Relaxed point defects in ZnTa2N4 (Fd-3m)

Each is one defect in a periodic cell, named by the atoms that it adds and removes. Nearby atoms may have rearranged, and its site needn't be the most stable one. Unless it was free, the lattice is the bulk crystal's, which may come from another functional.

One N vacancy (N47Ta24Zn12, charge +3), loosely relaxed in r2SCAN:
83
Lattice="-8.7283 -4.3642 4.3642 -4.3642 4.3642 8.7283 -4.3642 8.7283 -4.3642" pbc="T T T"
Ta -6.54 8.637 -2.213
Ta -4.289 6.508 -2.133
N -6.489 6.61 -2.09
N -10.859 4.257 -0.125
Ta -6.452 6.585 -0.068
N -4.464 6.606 -0.103
N -6.474 8.617 -0.142
Ta -2.173 2.22 0.029
N -4.282 2.078 0.097
Ta -8.77 4.517 0.052
N -6.705 4.451 0.06
N -8.668 6.488 0.16
Zn -12.302 5.152 0.794
Zn -7.643 1.069 1.093
Zn -7.667 9.776 1.062
N -4.3 0.079 2.051
N -11.001 2.125 2.094
N -2.271 2.096 2.096
Ta -6.462 4.263 2.068
N -8.672 4.52 2.075
N -6.556 6.462 2.117
Ta -10.849 -0.066 2.245
N -13.22 4.257 2.237
N -4.473 4.251 2.232
Ta -8.434 6.578 2.249
N -8.832 -0.109 2.258
Ta -4.265 2.133 2.273
N -6.481 2.26 2.265
N -8.871 8.579 2.255
Zn -5.449 -1.068 3.307
Zn -9.794 3.322 3.3
Zn -5.4 7.669 3.31
N -8.846 -2.132 4.249
N -6.498 4.26 4.224
N -8.857 6.609 4.239
N -10.842 8.578 4.225
N -10.839 -0.108 4.263
N -4.505 2.237 4.269
Ta -6.559 2.277 4.281
Ta -13.042 4.518 4.327
N -8.661 2.034 4.432
N -11.019 4.52 4.421
Ta -4.369 4.452 4.372
N -12.935 6.49 4.426
Ta -8.693 8.778 4.404
N -6.663 8.822 4.432
Ta -8.628 0.008 4.459
N -6.63 0.053 4.524
N -8.641 10.804 4.453
Ta -10.847 6.577 4.666
Zn -12.035 9.776 5.428
Zn -12.002 1.071 5.453
Zn -7.647 5.449 5.45
N -13.036 4.45 6.391
N -4.302 4.453 6.422
N -8.663 8.821 6.434
N -8.571 0.052 6.462
N -6.63 2.165 6.465
Ta -8.814 2.269 6.529
N -10.976 6.462 6.542
Ta -6.505 0.284 6.591
N -10.83 2.262 6.617
Ta -11.029 4.265 6.634
N -8.873 4.256 6.597
N -15.183 6.609 6.607
Ta -13.159 6.584 6.64
N -6.474 6.659 6.624
Ta -15.31 8.636 6.556
N -13.238 8.616 6.622
Zn -9.788 -1.065 7.646
Zn -5.441 3.308 7.653
Zn -9.784 7.669 7.698
N -8.828 2.236 8.589
N -10.863 4.249 8.622
N -13.197 6.605 8.629
Ta -8.714 4.452 8.721
N -11.043 0.08 8.797
N -13.003 2.078 8.814
Ta -10.821 2.138 8.835
N -6.672 4.453 8.794
Ta -15.226 6.509 8.806
N -11.001 2.095 10.828
Ta -13.07 2.213 10.917

One Zn vacancy (N48Ta24Zn11, charge -2), loosely relaxed in r2SCAN:
83
Lattice="-8.7283 -4.3642 4.3642 -4.3642 4.3642 8.7283 -4.3642 8.7283 -4.3642" pbc="T T T"
Ta -2.199 4.374 -2.182
Ta -4.359 6.587 -2.209
Ta -6.526 8.728 -2.177
N -6.468 6.626 -2.088
N -10.762 4.211 -0.148
N -4.457 6.629 -0.077
N -6.463 8.633 -0.079
Ta -2.142 2.177 0
Ta -8.77 4.343 -0.004
Ta -6.547 6.52 -0.009
N -4.285 2.089 0.096
N -6.629 4.452 0.1
N -8.634 6.455 0.095
Zn -7.637 1.088 1.088
Zn -7.635 9.815 1.092
N -4.285 0.093 2.094
N -11.009 2.089 2.089
N -2.286 2.09 2.093
N -8.633 4.46 2.093
N -6.638 6.45 2.089
Ta -4.37 2.167 2.162
Ta -6.549 4.374 2.181
Ta -8.759 6.544 2.161
Ta -10.907 8.704 2.181
N -8.822 -0.081 2.263
N -6.459 2.275 2.28
N -13.244 4.221 2.333
N -4.459 4.271 2.277
N -10.766 6.695 2.324
N -8.812 8.651 2.279
Zn -5.464 -1.1 3.281
Zn -9.826 3.276 3.265
Zn -5.458 7.636 3.271
N -8.877 -2.034 4.214
N -10.829 -0.084 4.275
N -4.461 2.275 4.274
Ta -13.101 4.343 4.329
N -6.449 4.272 4.274
Ta -10.911 6.535 4.31
N -8.813 6.636 4.286
N -10.817 8.643 4.281
Ta -8.723 -0.037 4.355
Ta -6.549 2.186 4.366
Ta -4.352 4.356 4.356
Ta -8.726 8.713 4.371
N -6.638 0.098 4.457
N -8.638 2.105 4.457
N -11.001 4.452 4.461
N -13 6.458 4.461
N -6.64 8.811 4.462
N -8.639 10.82 4.456
Zn -12.004 1.089 5.455
Zn -7.639 5.459 5.455
Zn -11.999 9.814 5.456
N -4.269 4.456 6.45
N -8.636 0.099 6.453
N -6.644 2.101 6.455
Ta -8.726 2.174 6.53
Ta -10.918 4.373 6.542
N -12.996 4.46 6.467
N -11.007 6.449 6.461
Ta -13.078 6.538 6.52
N -8.636 8.819 6.457
N -10.818 2.273 6.641
N -8.822 4.274 6.644
N -15.184 6.624 6.629
N -6.468 6.635 6.632
N -13.174 8.64 6.632
Ta -15.277 8.731 6.579
Zn -9.812 -1.098 7.627
Zn -5.453 3.278 7.639
Zn -9.821 7.636 7.634
N -8.822 2.274 8.635
N -10.815 4.267 8.636
N -13.174 6.626 8.642
Ta -10.913 2.172 8.723
Ta -8.728 4.361 8.723
Ta -15.271 6.563 8.708
N -10.999 0.089 8.811
N -12.999 2.089 8.812
N -6.642 4.454 8.825
N -11.005 2.089 10.813
Ta -13.098 2.18 10.926

One Ta vacancy (N48Ta23Zn12, charge -5), loosely relaxed in r2SCAN:
83
Lattice="-8.7283 -4.3642 4.3642 -4.3642 4.3642 8.7283 -4.3642 8.7283 -4.3642" pbc="T T T"
Ta -4.427 6.4 -2.317
Ta -6.512 8.733 -2.176
N -6.491 6.648 -2.098
N -10.829 4.327 -0.111
N -4.476 6.655 -0.084
N -6.446 8.635 -0.115
Ta -2.179 2.227 0.001
Ta -6.543 6.541 -0.001
N -4.273 2.089 0.097
Ta -8.814 4.365 0.084
N -6.642 4.456 0.111
N -8.613 6.437 0.083
Zn -7.678 1.097 1.062
Zn -11.968 5.483 1.124
Zn -7.617 9.807 1.063
N -4.279 0.101 2.089
N -11.035 2.04 2.054
N -2.278 2.099 2.094
N -8.618 4.404 2.101
N -6.598 6.444 2.095
N -8.835 8.634 2.113
Ta -4.362 2.181 2.178
Ta -6.58 4.356 2.177
N -8.784 -0.122 2.287
N -6.447 2.265 2.267
N -13.2 4.323 2.261
N -4.447 4.262 2.272
N -10.783 6.687 2.306
Ta -8.661 6.697 2.309
Ta -10.773 8.779 2.316
Zn -9.852 3.245 3.238
Zn -5.428 -1.098 3.314
Zn -5.428 7.648 3.254
N -8.812 -2.096 4.277
N -10.802 -0.123 4.302
N -4.451 2.275 4.263
N -6.434 4.272 4.266
Ta -13.005 4.36 4.28
N -8.836 6.467 4.252
N -10.976 8.632 4.255
Ta -8.725 -0.001 4.361
N -6.65 0.121 4.422
N -8.641 2.097 4.448
Ta -6.541 2.132 4.362
Ta -4.369 4.364 4.371
Ta -10.78 6.695 4.425
N -10.989 4.403 4.472
N -13.006 6.436 4.476
N -6.477 8.82 4.474
N -8.615 10.988 4.472
Zn -12.024 1.096 5.411
Zn -7.64 5.424 5.449
Zn -12.024 9.807 5.473
N -8.667 0.121 6.439
N -6.65 2.141 6.439
N -12.977 4.457 6.447
N -4.268 4.455 6.434
Ta -6.684 8.673 6.416
Ta -8.729 2.131 6.544
Ta -10.913 4.358 6.512
N -10.994 6.444 6.49
Ta -13.089 6.549 6.541
N -10.821 2.265 6.642
N -15.188 6.648 6.598
N -13.206 8.635 6.643
Ta -15.273 8.731 6.582
N -8.62 8.825 6.613
N -8.822 4.273 6.655
N -6.439 6.585 6.65
Zn -5.448 3.301 7.64
Zn -9.775 -1.098 7.661
Zn -9.836 7.648 7.661
N -8.825 2.274 8.638
N -10.816 4.262 8.642
N -13.178 6.655 8.614
Ta -10.905 2.179 8.729
Ta -8.717 4.364 8.717
Ta -15.396 6.389 8.662
N -11 0.101 8.81
N -12.991 2.089 8.815
N -6.654 4.455 8.823
N -10.996 2.099 10.811
Ta -13.089 2.233 10.903

One interstitial N atom (N49Ta24Zn12, charge +1), loosely relaxed in r2SCAN:
85
Lattice="-8.7283 -4.3642 4.3642 -4.3642 4.3642 8.7283 -4.3642 8.7283 -4.3642" pbc="T T T"
Ta -4.537 6.455 -2.216
N -6.505 6.582 -2.054
Ta -2.252 2.156 -0.1
N -10.757 4.246 -0.117
Ta -8.647 4.207 -0.059
N -4.446 6.65 -0.092
N -6.401 8.671 -0.072
Ta -6.63 6.66 -0.016
N -4.253 2.154 0.095
N -6.597 4.5 0.125
N -8.652 6.521 0.125
Zn -12.31 5.104 0.803
Zn -7.644 1.07 1.105
Zn -7.638 9.833 1.064
N -10.774 5.722 1.998
N -4.25 0.122 2.123
N -10.986 2.118 2.093
N -2.254 2.105 2.102
Ta -4.397 2.237 2.102
N -8.514 4.371 2.112
Ta -8.798 6.483 2.117
N -6.651 6.498 2.107
Ta -2.226 0.144 2.196
Ta -6.532 4.526 2.159
N -10.914 6.924 2.178
N -8.776 -0.085 2.35
Ta -10.878 0.141 2.253
N -6.426 2.229 2.253
N -13.22 4.212 2.287
N -4.395 4.283 2.321
N -8.758 8.731 2.327
Zn -5.476 -1.051 3.273
Zn -9.819 3.322 3.257
Zn -5.461 7.661 3.276
Ta -6.615 2.187 4.219
N -8.808 -2.11 4.293
N -10.77 -0.098 4.31
N -4.46 2.283 4.28
Ta -13.005 4.28 4.272
N -6.418 4.273 4.301
N -8.824 6.615 4.254
Ta -8.622 8.59 4.311
N -10.744 8.653 4.294
Ta -8.701 -0.161 4.448
N -8.636 2.143 4.435
Ta -4.4 4.25 4.379
N -6.594 0.117 4.539
N -10.962 4.522 4.487
N -12.938 6.501 4.468
N -6.587 8.854 4.507
N -8.632 10.866 4.476
Ta -10.924 6.587 4.658
Zn -12 1.094 5.442
Zn -7.639 5.43 5.467
Zn -12.032 9.791 5.458
Ta -8.758 2.231 6.409
N -8.624 0.204 6.503
N -6.662 2.213 6.463
N -13 4.453 6.464
N -4.243 4.493 6.492
Ta -13.279 6.462 6.509
N -10.992 6.492 6.535
N -8.582 8.81 6.491
Ta -6.455 0.282 6.623
N -10.834 2.309 6.626
N -15.217 6.636 6.634
N -6.438 6.636 6.626
Ta -10.964 4.346 6.656
N -8.84 4.321 6.695
N -13.164 8.615 6.665
Zn -9.766 -1.075 7.629
Zn -5.455 3.318 7.632
Zn -9.8 7.694 7.679
N -13.152 6.611 8.618
Ta -10.9 2.069 8.702
N -8.811 2.284 8.663
N -10.797 4.286 8.663
Ta -8.747 4.251 8.74
N -10.958 0.084 8.846
N -12.968 2.14 8.811
Ta -15.364 6.569 8.774
N -6.617 4.47 8.854
N -10.981 2.104 10.798
Ta -13.126 2.236 10.787
Ta -10.925 0.084 10.944

One interstitial N atom (N49Ta24Zn12, charge +3), loosely relaxed in r2SCAN:
85
Lattice="-8.7283 -4.3642 4.3642 -4.3642 4.3642 8.7283 -4.3642 8.7283 -4.3642" pbc="T T T"
Ta -6.555 8.64 -2.215
Ta -4.295 6.522 -2.106
N -6.48 6.609 -2.086
N -10.841 4.257 -0.128
Ta -6.464 6.598 -0.051
N -4.456 6.612 -0.099
N -6.473 8.63 -0.138
N -4.273 2.081 0.079
Ta -2.181 2.254 0.061
Ta -8.761 4.517 0.05
N -6.687 4.458 0.059
N -8.638 6.496 0.146
Zn -12.501 4.951 0.586
Zn -7.636 1.089 1.09
Zn -7.641 9.813 1.066
N -4.293 0.077 2.039
N -11.833 6.405 2.029
N -10.994 2.125 2.097
N -2.263 2.099 2.101
Ta -6.443 4.292 2.055
N -8.637 4.516 2.082
N -10.703 6.466 2.086
N -6.53 6.457 2.102
N -8.835 -0.1 2.244
Ta -10.879 -0.04 2.232
N -13.238 4.222 2.242
N -4.446 4.242 2.231
Ta -4.282 2.129 2.284
N -6.46 2.271 2.263
Ta -8.426 6.592 2.273
N -8.839 8.615 2.26
Zn -5.444 -1.067 3.307
Zn -9.8 3.339 3.293
Zn -5.408 7.674 3.307
N -8.869 -2.127 4.197
N -6.478 4.284 4.222
N -10.834 8.592 4.217
N -10.837 -0.096 4.257
N -4.502 2.24 4.266
Ta -6.566 2.315 4.285
N -8.828 6.631 4.264
Ta -8.617 0.04 4.423
N -8.656 2.056 4.415
Ta -13.058 4.516 4.356
N -11.022 4.53 4.438
Ta -4.343 4.466 4.351
Ta -8.703 8.816 4.399
N -6.661 8.835 4.431
N -8.636 10.832 4.445
N -6.626 0.07 4.513
N -12.946 6.494 4.453
Ta -10.831 6.58 4.687
Zn -12.021 9.785 5.426
Zn -11.998 1.082 5.454
Zn -7.634 5.454 5.456
N -8.583 0.091 6.44
N -6.628 2.189 6.444
N -4.293 4.448 6.412
N -13.035 4.452 6.401
N -8.657 8.823 6.434
Ta -8.826 2.269 6.527
Ta -6.489 0.318 6.573
N -10.828 2.272 6.609
Ta -11.031 4.273 6.642
N -8.87 4.265 6.593
N -10.966 6.464 6.557
N -15.167 6.623 6.609
Ta -13.158 6.611 6.638
N -6.469 6.673 6.609
N -13.22 8.63 6.629
Ta -15.319 8.666 6.557
Zn -9.784 -1.045 7.649
Zn -5.458 3.303 7.622
Zn -9.781 7.673 7.696
N -8.814 2.236 8.578
N -10.855 4.257 8.631
N -13.191 6.621 8.634
Ta -8.699 4.466 8.695
N -11.027 0.096 8.803
N -12.99 2.085 8.793
Ta -10.802 2.168 8.85
N -6.661 4.454 8.789
Ta -15.22 6.516 8.81
N -10.992 2.098 10.826
Ta -13.107 2.239 10.889

One interstitial N atom (N49Ta24Zn12, charge -1), loosely relaxed in r2SCAN:
85
Lattice="-8.7283 -4.3642 4.3642 -4.3642 4.3642 8.7283 -4.3642 8.7283 -4.3642" pbc="T T T"
Ta -4.451 6.532 -2.264
N -6.478 6.607 -2.073
Ta -2.238 2.192 -0.074
N -10.763 4.209 -0.116
Ta -6.653 6.549 -0.072
N -4.481 6.603 -0.06
N -6.424 8.626 -0.053
Ta -8.704 4.185 0.003
N -4.259 2.153 0.093
N -6.61 4.482 0.113
N -8.685 6.486 0.111
Zn -12.173 5.168 0.917
Zn -7.636 1.081 1.107
Zn -7.634 9.816 1.083
N -4.246 0.121 2.128
N -11.01 2.113 2.101
N -2.262 2.106 2.111
Ta -4.431 2.212 2.099
N -8.53 4.363 2.101
Ta -8.839 6.51 2.1
N -6.683 6.498 2.098
Ta -2.203 0.14 2.207
Ta -10.867 0.159 2.237
Ta -6.551 4.518 2.199
N -10.902 7.029 2.217
N -8.782 -0.087 2.341
N -6.434 2.268 2.264
N -13.209 4.221 2.334
N -4.404 4.282 2.314
N -10.765 5.674 2.3
Ta -10.811 8.942 2.321
N -8.759 8.728 2.354
Zn -5.481 -1.046 3.274
Zn -9.838 3.295 3.256
Zn -5.468 7.667 3.256
Ta -10.958 6.489 4.249
N -8.798 -2.112 4.318
N -10.759 -0.095 4.313
Ta -6.605 2.168 4.292
N -4.444 2.289 4.286
N -6.394 4.321 4.28
N -8.839 6.605 4.263
N -10.739 8.727 4.348
Ta -8.661 -0.156 4.431
N -8.631 2.149 4.445
Ta -13.096 4.187 4.39
Ta -4.365 4.253 4.36
N -12.972 6.486 4.406
Ta -8.684 8.567 4.405
N -6.605 0.174 4.459
N -6.595 8.816 4.519
N -8.622 10.87 4.466
N -10.993 4.363 4.571
Zn -11.988 1.081 5.454
Zn -7.625 5.432 5.46
Zn -12.013 9.819 5.466
Ta -8.772 2.202 6.425
N -6.666 2.22 6.438
N -11.004 6.496 6.422
Ta -13.151 6.574 6.405
N -8.639 0.195 6.491
N -12.984 4.494 6.485
N -4.228 4.485 6.489
N -8.579 8.828 6.498
Ta -10.913 4.517 6.566
N -15.167 6.603 6.614
N -10.83 2.267 6.652
N -8.812 4.327 6.695
N -6.442 6.609 6.651
N -13.151 8.632 6.674
Zn -9.813 -1.046 7.608
Zn -5.46 3.315 7.63
Zn -9.83 7.67 7.622
Ta -10.941 2.191 8.627
Ta -15.324 6.515 8.618
N -13.167 6.599 8.627
N -8.823 2.287 8.669
Ta -8.73 4.248 8.723
N -10.785 4.27 8.691
N -12.992 2.154 8.826
N -10.963 0.109 8.854
N -6.61 4.472 8.872
N -11.002 2.107 10.85
Ta -13.137 2.21 10.806
Ta -10.904 0.142 10.9

One interstitial N atom (N49Ta24Zn12, charge +2, atomic moments summing to 0.7 μB), loosely relaxed in r2SCAN:
85
Lattice="-8.7283 -4.3642 4.3642 -4.3642 4.3642 8.7283 -4.3642 8.7283 -4.3642" pbc="T T T"
Ta -4.483 6.463 -2.228
N -6.493 6.593 -2.073
Ta -2.254 2.177 -0.113
N -10.771 4.251 -0.119
Ta -8.693 4.259 -0.06
Ta -6.6 6.636 -0.079
N -4.458 6.649 -0.082
N -6.405 8.652 -0.073
N -4.251 2.149 0.117
N -6.604 4.481 0.087
N -8.645 6.504 0.154
Zn -12.357 5.069 0.739
Zn -7.651 1.09 1.1
Zn -7.653 9.818 1.054
N -10.843 5.712 2.032
N -4.239 0.124 2.134
N -11 2.123 2.095
N -2.255 2.099 2.113
Ta -4.337 2.191 2.147
N -8.513 4.415 2.12
Ta -6.47 4.414 2.078
N -6.635 6.469 2.123
Ta -10.872 0.13 2.243
Ta -2.189 0.115 2.167
N -6.431 2.269 2.244
Ta -8.597 6.47 2.169
N -10.967 6.876 2.163
N -8.777 -0.075 2.344
N -13.2 4.229 2.293
N -4.399 4.29 2.311
N -8.783 8.678 2.322
Zn -5.465 -1.059 3.3
Zn -9.82 3.326 3.267
Zn -5.451 7.655 3.299
Ta -6.625 2.208 4.218
N -8.813 -2.099 4.288
N -10.767 -0.094 4.313
N -4.462 2.293 4.287
Ta -13.026 4.29 4.295
N -6.424 4.277 4.287
N -8.831 6.623 4.274
Ta -8.668 8.607 4.324
N -10.757 8.652 4.295
Ta -8.692 -0.15 4.441
N -8.642 2.143 4.438
Ta -4.424 4.277 4.366
N -6.591 0.136 4.538
N -10.967 4.518 4.504
N -12.936 6.501 4.471
N -6.599 8.848 4.503
N -8.634 10.872 4.472
Ta -10.917 6.573 4.673
Zn -11.994 1.098 5.436
Zn -12.043 9.793 5.444
Zn -7.636 5.423 5.466
Ta -8.788 2.261 6.414
N -8.589 0.19 6.508
N -6.657 2.228 6.456
N -13.012 4.458 6.476
N -4.256 4.499 6.489
Ta -13.27 6.497 6.514
N -10.991 6.482 6.55
N -8.584 8.821 6.493
Ta -6.484 0.32 6.616
N -10.83 2.305 6.632
N -15.221 6.624 6.63
N -6.443 6.644 6.621
N -8.836 4.314 6.694
Ta -11.004 4.353 6.671
N -13.173 8.621 6.664
Zn -9.763 -1.071 7.633
Zn -5.459 3.323 7.633
Zn -9.775 7.677 7.679
N -13.17 6.635 8.627
Ta -10.888 2.069 8.721
N -8.813 2.296 8.659
N -10.8 4.29 8.675
Ta -8.758 4.274 8.734
Ta -15.345 6.545 8.75
N -10.96 0.086 8.846
N -12.965 2.138 8.817
N -6.612 4.477 8.849
N -10.98 2.1 10.81
Ta -13.12 2.246 10.793
Ta -10.953 0.069 10.925

One interstitial Zn atom (N48Ta24Zn13, charge +2), loosely relaxed in r2SCAN:
85
Lattice="-8.7283 -4.3642 4.3642 -4.3642 4.3642 8.7283 -4.3642 8.7283 -4.3642" pbc="T T T"
Ta -4.347 6.562 -2.323
N -6.409 6.618 -2.088
N -10.68 4.203 -0.08
Ta -8.597 4.239 -0.058
Ta -6.494 6.563 -0.072
N -4.425 6.623 -0.067
N -6.377 8.611 -0.07
Ta -2.203 2.206 -0.016
N -4.213 2.149 0.125
N -6.548 4.449 0.143
N -8.601 6.457 0.072
Zn -11.921 5.219 0.926
Zn -7.59 1.089 1.095
Zn -7.612 9.779 1.088
Ta -8.765 6.526 2.026
N -4.216 0.119 2.127
N -10.963 2.101 2.102
N -2.19 2.069 2.134
Ta -4.425 2.197 2.147
N -8.561 4.473 2.104
N -6.634 6.481 2.11
Ta -2.222 0.031 2.173
Ta -10.908 0.118 2.222
Ta -6.518 4.51 2.191
N -8.751 -0.066 2.326
N -6.411 2.26 2.3
N -13.096 4.281 2.29
N -4.392 4.29 2.34
N -10.816 6.593 2.29
N -8.742 8.627 2.294
Zn -5.422 -1.043 3.293
Zn -9.783 3.308 3.255
Zn -5.421 7.664 3.252
N -10.732 -0.075 4.316
Ta -8.673 -0.036 4.324
Ta -6.602 2.234 4.326
N -4.379 2.316 4.3
Ta -13.001 4.226 4.336
N -6.396 4.308 4.318
N -8.78 6.632 4.308
N -10.715 8.631 4.297
Ta -8.629 8.654 4.324
N -8.739 -2.057 4.393
Ta -4.376 4.302 4.387
N -13.002 6.483 4.393
Ta -10.756 6.571 4.355
N -8.573 10.824 4.434
N -6.544 0.156 4.502
N -8.599 2.148 4.476
N -10.937 4.452 4.506
N -6.561 8.801 4.509
Zn -11.962 9.801 5.425
Zn -11.961 1.08 5.474
Zn -7.599 5.457 5.491
Ta -13.104 6.57 6.398
N -8.517 0.146 6.49
Ta -8.784 2.163 6.528
N -6.577 2.153 6.474
N -12.937 4.481 6.459
N -4.207 4.513 6.539
N -10.978 6.472 6.461
N -8.566 8.847 6.479
Ta -6.44 0.216 6.55
Ta -10.906 4.47 6.551
N -15.139 6.605 6.622
Zn -8.547 -1.831 6.682
N -10.791 2.255 6.679
N -8.765 4.279 6.674
N -6.411 6.628 6.695
N -13.109 8.636 6.653
Zn -9.767 7.661 7.632
Zn -5.409 3.32 7.655
Zn -10.373 -1.366 8.121
Ta -15.172 6.495 8.632
N -13.123 6.608 8.623
Ta -10.933 2.233 8.717
N -8.779 2.301 8.662
N -10.745 4.299 8.672
Ta -8.696 4.294 8.685
N -10.992 0.186 8.933
N -12.974 2.172 8.866
N -6.576 4.482 8.867
N -10.966 2.131 10.869
Ta -13.131 2.219 10.851
Ta -10.898 0.161 10.976

One interstitial Ta atom (N48Ta25Zn12, charge +5), loosely relaxed in r2SCAN:
85
Lattice="-8.7283 -4.3642 4.3642 -4.3642 4.3642 8.7283 -4.3642 8.7283 -4.3642" pbc="T T T"
Ta -4.368 6.626 -2.267
N -6.479 6.625 -2.156
Ta -2.242 4.332 -2.137
N -4.452 6.578 -0.206
N -6.452 8.545 -0.175
N -10.838 4.218 -0.128
Ta -6.449 6.461 -0.126
Ta -8.72 4.404 -0.031
N -4.325 2.129 0.108
Ta -2.205 2.205 0.061
N -6.669 4.418 0.062
N -8.676 6.422 0.051
Zn -12.003 5.448 1.036
Zn -7.667 1.088 1.076
Zn -6.691 8.927 1.687
N -8.652 4.484 2.043
N -6.645 6.506 2.046
N -4.355 0.116 2.08
N -11.027 2.086 2.051
N -2.319 2.103 2.107
Ta -8.714 6.524 2.084
Ta -2.274 -0.012 2.234
Ta -4.374 2.227 2.216
N -13.235 4.271 2.18
Ta -6.554 4.391 2.165
N -10.815 6.637 2.236
N -8.78 8.73 2.184
N -8.856 -0.115 2.255
N -6.473 2.296 2.26
N -4.477 4.283 2.271
Zn -9.831 3.294 3.235
Zn -5.487 -1.06 3.306
Zn -5.403 7.566 3.378
N -6.502 4.283 4.224
N -8.838 6.618 4.22
N -10.847 8.581 4.224
N -8.864 -2.106 4.266
N -10.875 -0.085 4.256
Ta -6.717 2.217 4.264
N -4.482 2.24 4.31
Ta -13.031 4.418 4.267
Ta -4.394 4.503 4.317
Ta -10.833 6.529 4.309
N -8.691 10.777 4.306
Ta -8.784 0.042 4.432
N -6.735 0.102 4.426
N -8.686 2.095 4.449
N -11.033 4.418 4.417
N -13.038 6.425 4.414
Ta -8.734 8.692 4.445
N -6.674 8.786 4.425
Zn -12.018 1.116 5.428
Zn -12.008 9.801 5.397
Zn -7.652 5.457 5.453
Ta -4.294 2.033 6.229
N -6.444 2.089 6.418
N -4.311 4.207 6.419
N -13.09 4.428 6.381
N -11.039 6.432 6.426
N -8.666 8.809 6.413
Ta -6.65 -0.074 6.524
N -8.645 0.093 6.454
Ta -10.973 4.312 6.541
Ta -13.005 6.594 6.468
N -10.788 2.252 6.637
Ta -8.777 2.266 6.621
N -8.879 4.272 6.609
N -15.34 6.559 6.591
N -6.455 6.629 6.635
N -13.23 8.606 6.582
Zn -9.848 7.626 7.618
Zn -9.873 -1.091 7.666
Zn -5.624 3.458 7.906
N -8.831 2.275 8.619
N -10.9 4.258 8.604
N -13.199 6.601 8.573
N -11.053 0.111 8.809
Ta -10.869 2.176 8.789
Ta -8.828 4.498 8.774
N -6.787 4.528 8.85
Ta -15.156 6.515 8.779
N -12.998 2.083 8.855
N -11.027 2.049 10.84
Ta -10.907 0.043 10.922
Ta -13.136 2.296 10.969

N in place of one Zn atom (N49Ta24Zn11, charge +1), loosely relaxed in r2SCAN:
84
Lattice="-8.7283 -4.3642 4.3642 -4.3642 4.3642 8.7283 -4.3642 8.7283 -4.3642" pbc="T T T"
Ta -4.403 6.281 -2.145
N -6.411 6.7 -2.119
N -10.76 4.221 -0.184
N -4.439 6.689 -0.138
N -6.429 8.67 -0.121
Ta -8.807 4.35 0.025
Ta -6.593 6.479 0.028
N -4.252 2.126 0.082
Ta -2.204 2.164 0.09
N -6.629 4.485 0.088
N -8.629 6.466 0.07
Zn -7.621 1.081 1.081
Zn -7.636 9.844 1.062
N -12.318 5.152 1.383
N -4.34 0.082 2.113
N -11.063 2.131 2.074
N -2.263 2.054 2.093
Ta -4.499 2.241 2.111
N -12.98 4.528 2.055
N -8.654 4.458 2.1
N -6.618 6.468 2.056
Ta -2.451 -0.012 2.245
N -6.471 2.302 2.24
Ta -6.606 4.403 2.24
Ta -8.819 6.535 2.169
Ta -10.938 8.686 2.206
N -8.823 -0.047 2.261
N -4.459 4.279 2.265
N -10.772 6.708 2.308
N -8.813 8.657 2.259
Zn -5.532 -1.12 3.308
Zn -9.867 3.246 3.289
Zn -5.491 7.595 3.326
N -8.882 -2.022 4.214
N -10.812 -0.049 4.233
N -4.437 2.3 4.235
N -8.776 6.65 4.245
Ta -8.745 -0.063 4.294
N -6.428 4.316 4.264
Ta -4.361 4.296 4.329
Ta -8.73 8.645 4.282
N -10.797 8.672 4.258
Ta -6.607 2.161 4.439
N -11.059 4.466 4.437
N -13.005 6.409 4.428
Ta -11.012 6.505 4.372
N -6.632 8.856 4.433
N -6.636 0.137 4.451
N -8.628 2.142 4.473
N -8.648 10.842 4.496
Ta -13.161 4.335 4.625
Zn -11.998 1.103 5.419
Zn -7.628 5.475 5.427
Zn -11.98 9.84 5.433
N -6.66 2.115 6.445
N -10.996 6.482 6.411
N -8.659 0.081 6.471
Ta -8.793 2.056 6.548
Ta -10.819 4.34 6.55
N -13.029 4.443 6.511
N -4.278 4.42 6.457
Ta -15.238 8.646 6.541
N -8.662 8.762 6.464
N -10.83 2.314 6.599
N -8.818 4.313 6.624
N -15.15 6.643 6.583
N -6.465 6.648 6.595
N -13.162 8.637 6.617
Ta -13.059 6.58 6.659
Zn -9.849 -1.131 7.657
Zn -5.489 3.246 7.665
Zn -9.858 7.598 7.665
N -8.794 2.308 8.624
N -10.786 4.328 8.596
Ta -8.719 4.307 8.627
N -13.13 6.645 8.637
N -10.984 0.139 8.784
N -12.988 2.119 8.836
Ta -10.995 2.174 8.791
Ta -15.381 6.551 8.793
N -6.633 4.47 8.872
N -11.028 2.118 10.799
Ta -15.184 4.271 10.873
Ta -13.107 2.035 10.96
